Relaxed crystal structures

Tb5Ru2Te2 (Cmce), relaxed in r2SCAN:
{"group": "Cmce", "cell": {"a": 15.719, "b": 7.755, "c": 7.715}, "sites": [["Tb", "4a", 0, 0, 0], ["Tb", "16g", 0.1163, 0.161, 0.3409], ["Ru", "8f", 0, 0.1373, 0.6351], ["Te", "8d", 0.2094, 0, 0]]}

Tb5Ru2Te2 (Cmcm), relaxed in r2SCAN:
{"group": "Cmcm", "cell": {"a": 4.022, "b": 15.414, "c": 15.124}, "sites": [["Tb", "4c", 0, 0.11, 0.25], ["Tb", "8f", 0, 0.7574, 0.1302], ["Tb", "8f", 0, 0.4671, 0.125], ["Ru", "4c", 0, 0.3129, 0.25], ["Ru", "4c", 0, 0.9221, 0.25], ["Te", "8f", 0, 0.1193, 0.0366]]}

Tb5Rh2Te2 (Cmce), no spin, relaxed in r2SCAN:
{"group": "Cmce", "cell": {"a": 15.638, "b": 7.782, "c": 7.749}, "sites": [["Tb", "4a", 0, 0, 0], ["Tb", "16g", 0.1171, 0.1595, 0.3418], ["Rh", "8f", 0, 0.14, 0.6385], ["Te", "8d", 0.2089, 0, 0]]}

CaY2Te4 (C2/m), relaxed in r2SCAN:
{"group": "C2/m", "cell": {"a": 14.957, "b": 4.407, "c": 7.614, "beta": 100.37}, "sites": [["Ca", "2a", 0, 0, 0], ["Y", "4i", 0.2487, 0, 0.743], ["Te", "4i", 0.8681, 0, 0.6284], ["Te", "4i", 0.6289, 0, 0.8781]]}
